Relaxed structures from a DFT study of Ti on Si's site at the 30° Shockley partial in Si (Fd-3m)

They can include metastable forms and reference structures, such as a clean host or a free molecule. Learned potentials proposed many of the starting structures, and made any amorphous part.

The defect in the dipole's cell (Si575Ti, charge -2), relaxed in r2SCAN:
576
Lattice="20.5541 -18.8822 0.9265 19.5229 18.8822 -0.7957 0 0 15.3992" pbc="T T T"
Si 11.99 9.027 -0.318
Si 27.571 9.812 -0.268
Si 16.497 5.887 -0.155
Si 25.383 6.664 -0.172
Si 25.362 9.014 -0.186
Si 14.224 9.825 -0.217
Si 14.24 12.199 -0.213
Si 16.552 3.531 -0.083
Si 23.229 3.525 -0.064
Si 23.171 5.878 -0.125
Si 18.722 6.668 -0.126
Si 18.702 9.025 -0.148
Si 20.927 9.805 -0.14
Si 20.935 12.162 -0.116
Si 23.156 12.946 -0.138
Si 16.487 12.964 -0.136
Si 16.537 15.325 -0.077
Si 23.192 15.302 -0.074
Si 21.02 2.739 -0.042
Si 18.784 16.109 -0.037
Si 12.386 -0.416 0.148
Si 18.926 -0.399 0.088
Si 14.558 0.387 0.078
Si 21.132 0.385 0.069
Si 16.849 -3.539 0.215
Si 19.058 -2.752 0.192
Si 12.429 -2.783 0.273
Si 25.754 -2.755 0.276
Si 28.088 -6.672 0.416
Si 10.291 -6.039 0.436
Si 10.289 -3.73 0.439
Si 30.324 -5.854 0.52
Si 30.325 -3.471 0.467
Si 8.051 -6.736 0.552
Si 5.878 -2.778 0.668
Si 32.586 -2.7 0.799
Si 5.957 -0.397 0.843
Si 3.793 0.405 0.926
Si 39.506 -0.402 1.028
Si 37.298 0.398 1.05
Si 32.78 -0.343 1.189
Si 4.068 2.76 1.157
Si 6.337 3.524 1.244
Si 6.382 5.889 1.323
Si 33.108 3.611 1.417
Si 33.132 5.948 1.475
Si 8.631 6.643 1.522
Si 28.686 6.743 1.636
Si 28.683 9.073 1.647
Si 10.878 9.832 1.586
Si 9.191 -0.627 1.72
Si 10.955 2.69 1.682
Si 30.898 2.888 1.681
Si 13.136 5.876 1.681
Si 26.498 5.899 1.749
Si 15.351 9.034 1.72
Si 24.252 9.797 1.748
Si 13.179 3.514 1.766
Si 26.54 3.545 1.807
Si 19.839 5.881 1.808
Si 15.366 6.671 1.752
Si 22.058 6.663 1.8
Si 22.035 9.016 1.782
Si 17.585 9.812 1.772
Si 24.252 12.146 1.77
Si 17.599 12.173 1.791
Si 19.831 12.954 1.815
Si 17.68 2.743 1.866
Si 24.342 2.745 1.868
Si 19.898 3.526 1.872
Si 19.88 15.311 1.879
Si 22.109 16.104 1.872
Si 15.606 -0.402 2.05
Si 22.256 -0.403 2.002
Si 28.806 -0.382 1.98
Si 11.252 0.364 2.045
Si 17.812 0.391 2.012
Si 24.451 0.391 1.977
Si 17.955 -16.121 2.077
Si 20.184 -15.326 2.067
Si 20.24 -12.968 2.147
Si 20.182 -3.539 2.127
Si 15.735 -2.755 2.139
Si 22.398 -2.756 2.136
Si 15.821 -12.159 2.198
Si 22.47 -12.184 2.168
Si 15.825 -9.81 2.23
Si 22.49 -9.825 2.203
Si 18.041 -9.029 2.196
Si 18.021 -6.676 2.188
Si 24.712 -6.685 2.235
Si 13.576 -5.906 2.249
Si 20.238 -5.893 2.182
Si 13.535 -3.553 2.2
Si 26.9 -3.534 2.238
Si 24.723 -9.047 2.253
Si 26.942 -5.896 2.313
Si 9.173 -2.887 2.33
Si 29.123 -2.71 2.317
Si 30.871 0.617 2.252
Si 29.203 -9.859 2.408
Si 11.388 -9.062 2.351
Si 11.379 -6.725 2.375
Si 31.449 -6.671 2.47
Si 6.943 -5.962 2.497
Si 6.963 -3.622 2.544
Si 33.694 -5.901 2.641
Si 33.736 -3.535 2.7
Si 7.256 0.359 2.697
Si 36.004 -2.771 2.792
Si 2.713 -0.408 2.836
Si 0.521 0.397 2.869
Si 36.274 -0.413 2.991
Si 34.107 0.391 3.039
Si 7.482 2.7 3.153
Si 34.196 2.766 3.286
Si 32.027 6.718 3.421
Si 9.753 3.428 3.539
Si 9.756 5.819 3.48
Si 11.992 9.022 3.535
Si 29.788 3.72 3.575
Si 29.787 6.029 3.557
Si 11.991 6.644 3.582
Si 14.23 9.81 3.637
Si 27.575 9.823 3.595
Si 14.252 12.177 3.649
Si 14.322 2.733 3.733
Si 27.649 2.768 3.732
Si 16.492 5.887 3.697
Si 23.175 5.885 3.727
Si 18.719 6.668 3.725
Si 25.385 6.678 3.679
Si 18.701 9.026 3.702
Si 25.364 9.027 3.667
Si 20.927 9.807 3.71
Si 20.939 12.166 3.732
Si 23.163 12.948 3.711
Si 16.493 12.953 3.722
Si 21.023 2.743 3.809
Si 16.547 3.528 3.771
Si 23.229 3.531 3.789
Si 16.548 15.311 3.788
Si 23.21 15.306 3.773
Si 18.789 16.104 3.82
Si 18.952 -0.397 3.935
Si 25.52 -0.401 3.937
Si 21.151 0.39 3.921
Si 27.691 0.401 3.881
Si 21.278 -16.119 3.981
Si 16.882 -15.315 4.028
Si 23.521 -15.327 4.015
Si 19.062 -2.751 4.042
Si 14.451 0.385 3.959
Si 16.919 -12.959 4.104
Si 23.58 -12.967 4.095
Si 19.139 -12.175 4.081
Si 19.15 -9.818 4.117
Si 21.374 -9.037 4.125
Si 21.356 -6.68 4.114
Si 16.909 -5.894 4.114
Si 23.581 -5.901 4.145
Si 16.855 -3.542 4.064
Si 23.528 -3.545 4.082
Si 12.423 -2.776 4.131
Si 25.746 -2.748 4.125
Si 12.237 -0.43 4.055
Si 25.822 -12.193 4.165
Si 12.511 -9.833 4.246
Si 25.848 -9.825 4.19
Si 14.717 -9.03 4.166
Si 14.698 -6.681 4.161
Si 28.088 -9.044 4.306
Si 28.093 -6.664 4.261
Si 10.246 -5.913 4.296
Si 10.23 -3.553 4.304
Si 30.339 -3.454 4.296
Si 8.043 -6.717 4.413
Si 30.33 -5.843 4.355
Si 5.916 -2.799 4.512
Si 32.63 -2.738 4.626
Si 6.127 -0.436 4.633
Si 3.916 0.387 4.733
Si 30.933 0.611 4.72
Si 32.997 -0.405 4.943
Si 39.515 -0.41 4.918
Si 37.334 0.397 4.957
Si 4.085 2.75 4.998
Si 6.349 3.514 5.078
Si 33.138 3.612 5.24
Si 6.389 5.883 5.164
Si 33.144 5.95 5.317
Si 30.94 2.861 5.395
Si 8.635 6.642 5.366
Si 10.876 9.84 5.432
Si 10.927 2.676 5.548
Si 13.127 5.866 5.536
Si 28.693 6.729 5.514
Si 28.687 9.063 5.51
Si 13.163 3.499 5.621
Si 26.496 5.903 5.6
Si 15.359 6.664 5.607
Si 15.35 9.028 5.579
Si 22.033 9.017 5.634
Si 17.585 9.807 5.625
Si 24.25 9.796 5.603
Si 24.246 12.145 5.628
Si 17.604 12.167 5.648
Si 28.992 -0.353 5.728
Si 17.687 2.746 5.715
Si 24.343 2.745 5.721
Si 19.904 3.529 5.726
Si 26.538 3.552 5.651
Si 19.842 5.884 5.659
Si 22.06 6.665 5.652
Si 19.835 12.952 5.667
Si 19.888 15.31 5.732
Si 22.118 16.105 5.718
Si 17.833 0.394 5.843
Si 17.965 -16.117 5.932
Si 20.19 -15.319 5.922
Si 15.638 -0.403 5.861
Si 22.25 -0.403 5.871
Si 24.444 0.391 5.856
Si 20.242 -12.962 5.999
Si 15.83 -12.155 6.044
Si 22.471 -12.176 6.02
Si 18.044 -9.027 6.047
Si 18.021 -6.674 6.042
Si 20.238 -5.892 6.034
Si 13.541 -3.557 6.049
Si 20.182 -3.538 5.979
Si 15.739 -2.756 5.982
Si 22.398 -2.755 5.989
Si 11.098 0.346 5.995
Si 15.828 -9.807 6.08
Si 22.493 -9.816 6.053
Si 24.727 -9.036 6.104
Si 24.722 -6.673 6.083
Si 13.581 -5.909 6.091
Si 26.923 -3.511 6.079
Si 11.389 -9.066 6.175
Si 11.383 -6.73 6.176
Si 26.955 -5.88 6.159
Si 29.158 -2.687 6.152
Si 29.204 -9.858 6.255
Si 31.444 -6.659 6.319
Si 9.145 -2.874 6.309
Si 6.934 -5.961 6.362
Si 6.943 -3.624 6.428
Si 33.696 -5.912 6.494
Si 33.743 -3.552 6.557
Si 36.003 -2.772 6.647
Si 2.773 -0.407 6.649
Si 7.09 0.389 6.65
Si 0.579 0.396 6.705
Si 36.226 -0.409 6.864
Si 34.049 0.418 6.896
Si 9.144 -0.621 6.963
Si 7.451 2.719 7.023
Si 34.185 2.776 7.134
Si 9.748 5.827 7.333
Si 32.035 6.717 7.265
Si 9.736 3.439 7.395
Si 29.851 3.56 7.395
Si 29.833 5.914 7.389
Si 11.985 6.649 7.431
Si 11.989 9.029 7.384
Si 27.571 9.812 7.447
Si 16.496 5.89 7.547
Si 25.386 6.666 7.534
Si 25.362 9.016 7.52
Si 14.227 9.818 7.493
Si 14.247 12.188 7.513
Si 14.333 2.733 7.579
Si 27.665 2.774 7.564
Si 16.552 3.533 7.619
Si 23.24 3.529 7.645
Si 23.174 5.881 7.58
Si 18.722 6.67 7.576
Si 18.701 9.026 7.556
Si 20.925 9.807 7.563
Si 20.933 12.164 7.588
Si 23.154 12.947 7.566
Si 16.492 12.957 7.573
Si 16.547 15.316 7.646
Si 23.19 15.303 7.63
Si 25.639 -0.393 7.75
Si 27.847 0.434 7.666
Si 21.029 2.74 7.664
Si 18.792 16.107 7.672
Si 21.29 -16.118 7.83
Si 12.384 -0.415 7.85
Si 18.93 -0.397 7.798
Si 14.556 0.387 7.78
Si 21.14 0.387 7.784
Si 16.879 -15.317 7.879
Si 23.531 -15.328 7.858
Si 23.586 -12.968 7.94
Si 19.139 -12.174 7.933
Si 16.851 -3.538 7.916
Si 23.542 -3.535 7.928
Si 19.06 -2.751 7.894
Si 16.919 -12.96 7.953
Si 25.828 -12.197 8.009
Si 19.153 -9.817 7.967
Si 25.851 -9.827 8.037
Si 14.713 -9.033 8.016
Si 21.377 -9.033 7.975
Si 14.69 -6.684 8.014
Si 21.364 -6.675 7.963
Si 16.902 -5.892 7.966
Si 23.59 -5.894 7.993
Si 12.428 -2.782 7.974
Si 25.767 -2.743 7.969
Si 12.498 -9.819 8.093
Si 28.094 -6.662 8.11
Si 10.29 -6.037 8.138
Si 10.287 -3.728 8.139
Si 28.089 -9.043 8.154
Si 30.328 -5.834 8.21
Si 30.333 -3.439 8.15
Si 8.051 -6.735 8.262
Si 5.875 -2.776 8.372
Si 32.626 -2.756 8.477
Si 5.95 -0.395 8.548
Si 3.785 0.406 8.634
Si 33.007 -0.434 8.795
Si 39.542 -0.406 8.753
Si 37.35 0.395 8.801
Si 4.065 2.76 8.86
Si 6.335 3.525 8.944
Si 6.38 5.89 9.023
Si 33.141 3.593 9.108
Si 33.143 5.935 9.162
Si 8.629 6.646 9.221
Si 30.95 2.817 9.32
Si 28.715 6.689 9.33
Si 28.697 9.036 9.346
Si 10.875 9.843 9.283
Si 9.188 -0.625 9.42
Si 10.953 2.691 9.382
Si 13.135 5.878 9.381
Si 15.35 9.035 9.431
Si 31.05 0.502 9.523
Si 13.177 3.516 9.465
Si 26.578 3.536 9.508
Si 19.841 5.881 9.509
Si 26.513 5.889 9.45
Si 15.364 6.672 9.456
Si 22.059 6.663 9.503
Si 22.034 9.016 9.485
Si 17.583 9.813 9.477
Si 24.251 9.796 9.452
Si 24.252 12.145 9.473
Si 17.597 12.173 9.503
Si 19.829 12.954 9.521
Si 28.905 -0.387 9.637
Si 17.682 2.743 9.566
Si 24.372 2.743 9.573
Si 19.9 3.527 9.574
Si 19.879 15.312 9.591
Si 22.107 16.105 9.578
Si 22.3 -0.4 9.703
Si 11.249 0.365 9.745
Si 17.81 0.391 9.714
Si 24.516 0.393 9.673
Si 17.964 -16.118 9.783
Si 20.19 -15.323 9.77
Si 20.244 -12.965 9.848
Si 20.191 -3.535 9.827
Si 15.734 -2.756 9.839
Si 22.411 -2.753 9.836
Si 15.605 -0.403 9.751
Si 15.829 -12.162 9.895
Si 22.474 -12.181 9.868
Si 15.828 -9.812 9.928
Si 22.493 -9.821 9.902
Si 18.044 -9.028 9.895
Si 18.024 -6.675 9.887
Si 24.718 -6.679 9.932
Si 13.576 -5.909 9.948
Si 20.243 -5.891 9.881
Si 13.535 -3.556 9.899
Si 26.917 -3.529 9.928
Si 11.391 -9.068 10.048
Si 24.726 -9.042 9.952
Si 26.95 -5.892 10.011
Si 9.171 -2.886 10.03
Si 29.145 -2.715 10.029
Si 29.202 -9.854 10.107
Si 11.379 -6.729 10.073
Si 31.442 -6.657 10.172
Si 6.942 -5.96 10.201
Si 6.962 -3.62 10.246
Si 33.686 -5.884 10.356
Si 33.714 -3.514 10.438
Si 7.255 0.362 10.397
Si 35.991 -2.762 10.499
Si 2.711 -0.408 10.553
Si 0.518 0.396 10.6
Si 36.245 -0.405 10.715
Si 34.057 0.37 10.795
Si 7.481 2.702 10.853
Si 34.194 2.75 10.993
Si 32.047 6.703 11.114
Si 9.752 3.43 11.239
Si 9.755 5.822 11.179
Si 11.988 9.029 11.234
Si 29.869 3.631 11.299
Si 29.822 5.963 11.257
Si 11.989 6.649 11.28
Si 14.223 9.823 11.343
Si 27.583 9.805 11.287
Si 14.32 2.733 11.431
Si 27.681 2.75 11.447
Si 16.491 5.885 11.397
Si 23.181 5.88 11.425
Si 18.718 6.667 11.425
Si 25.394 6.667 11.378
Si 18.7 9.024 11.404
Si 25.368 9.018 11.365
Si 20.926 9.807 11.411
Si 14.238 12.195 11.362
Si 20.939 12.165 11.434
Si 23.164 12.948 11.412
Si 16.482 12.964 11.427
Si 21.031 2.74 11.506
Si 16.545 3.527 11.469
Si 23.241 3.526 11.485
Si 16.528 15.326 11.498
Si 23.212 15.306 11.474
Si 18.774 16.107 11.526
Si 18.962 -0.398 11.629
Si 25.578 -0.427 11.644
Si 21.167 0.388 11.613
Si 27.764 0.374 11.615
Si 21.274 -16.119 11.688
Si 16.875 -15.317 11.731
Si 23.517 -15.326 11.718
Si 19.066 -2.752 11.74
Si 14.448 0.384 11.657
Si 16.92 -12.96 11.805
Si 23.578 -12.967 11.797
Si 19.139 -12.174 11.781
Si 19.152 -9.817 11.816
Si 21.376 -9.035 11.824
Si 21.361 -6.677 11.814
Si 16.909 -5.896 11.813
Si 23.589 -5.9 11.844
Si 16.857 -3.543 11.762
Si 23.54 -3.543 11.782
Si 12.422 -2.778 11.83
Si 25.774 -2.773 11.834
Si 12.235 -0.432 11.753
Ti 30.254 0.973 11.84
Si 25.82 -12.194 11.865
Si 12.509 -9.844 11.941
Si 25.846 -9.827 11.891
Si 14.716 -9.037 11.864
Si 14.698 -6.686 11.86
Si 28.084 -9.045 12.006
Si 28.088 -6.669 11.963
Si 10.247 -5.917 11.994
Si 10.23 -3.556 12.002
Si 30.33 -3.46 12.017
Si 8.048 -6.73 12.108
Si 30.317 -5.842 12.062
Si 5.917 -2.796 12.213
Si 32.56 -2.611 12.312
Si 6.131 -0.434 12.336
Si 3.922 0.388 12.439
Si 32.533 -0.196 12.511
Si 39.471 -0.407 12.64
Si 37.272 0.395 12.692
Si 4.085 2.752 12.699
Si 6.349 3.515 12.779
Si 33.14 3.638 12.945
Si 6.389 5.883 12.864
Si 33.153 5.964 13.023
Si 8.635 6.644 13.067
Si 10.874 9.842 13.133
Si 10.927 2.676 13.247
Si 13.126 5.867 13.233
Si 28.704 6.695 13.208
Si 28.694 9.039 13.197
Si 30.989 2.839 13.266
Si 13.162 3.5 13.319
Si 26.503 5.886 13.298
Si 15.358 6.664 13.305
Si 22.059 6.661 13.347
Si 15.348 9.028 13.275
Si 22.035 9.014 13.331
Si 17.582 9.809 13.324
Si 24.251 9.793 13.298
Si 24.249 12.142 13.325
Si 17.601 12.17 13.344
Si 17.686 2.743 13.41
Si 24.352 2.74 13.417
Si 19.902 3.526 13.418
Si 26.554 3.532 13.363
Si 19.842 5.881 13.355
Si 19.833 12.953 13.365
Si 19.885 15.311 13.429
Si 22.116 16.105 13.416
Si 17.833 0.391 13.533
Si 17.946 -16.12 13.64
Si 20.176 -15.323 13.626
Si 15.637 -0.404 13.555
Si 22.265 -0.406 13.559
Si 29.125 -0.353 13.628
Si 24.467 0.388 13.552
Si 20.235 -12.965 13.701
Si 22.466 -12.18 13.721
Si 15.836 -12.145 13.745
Si 18.047 -9.022 13.747
Si 18.024 -6.671 13.741
Si 20.241 -5.891 13.732
Si 13.541 -3.56 13.747
Si 20.186 -3.537 13.677
Si 15.739 -2.757 13.68
Si 22.403 -2.757 13.687
Si 11.1 0.346 13.694
Si 15.832 -9.801 13.781
Si 22.49 -9.821 13.754
Si 24.723 -9.042 13.804
Si 24.718 -6.68 13.786
Si 13.581 -5.913 13.789
Si 26.927 -3.529 13.797
Si 11.391 -9.075 13.872
Si 11.383 -6.736 13.873
Si 26.95 -5.892 13.865
Si 29.155 -2.706 13.889
Si 29.203 -9.857 13.956
Si 31.436 -6.659 14.019
Si 9.147 -2.876 14.008
Si 6.936 -5.964 14.054
Si 6.946 -3.626 14.124
Si 33.668 -5.855 14.189
Si 33.686 -3.471 14.239
Si 35.958 -2.744 14.345
Si 2.769 -0.408 14.347
Si 7.098 0.39 14.348
Si 0.574 0.395 14.401
Si 36.029 -0.371 14.556
Si 33.771 0.432 14.55
Si 9.149 -0.623 14.663
Si 7.454 2.72 14.722
Si 34.141 2.768 14.848
Si 9.749 5.827 15.033
Si 32.028 6.721 14.971
Si 9.739 3.439 15.095
Si 29.823 3.607 15.143
Si 29.815 5.945 15.124
Si 11.987 6.648 15.131
Si 14.334 2.733 15.276
Si 27.655 2.753 15.289
Si 27.783 0.398 15.392
Si 21.286 -16.12 15.528
Si 25.59 -0.406 15.48
Si 16.848 -15.326 15.584
Si 23.528 -15.329 15.557
Si 23.583 -12.97 15.64
Si 19.129 -12.18 15.634
Si 23.532 -3.544 15.631
Si 16.906 -12.967 15.656
Si 25.826 -12.201 15.71
Si 19.148 -9.822 15.667
Si 25.848 -9.832 15.738
Si 14.712 -9.032 15.716
Si 21.372 -9.038 15.676
Si 14.689 -6.683 15.714
Si 21.358 -6.681 15.664
Si 16.901 -5.892 15.665
Si 23.583 -5.902 15.694
Si 12.497 -9.817 15.796
Si 28.086 -9.049 15.856
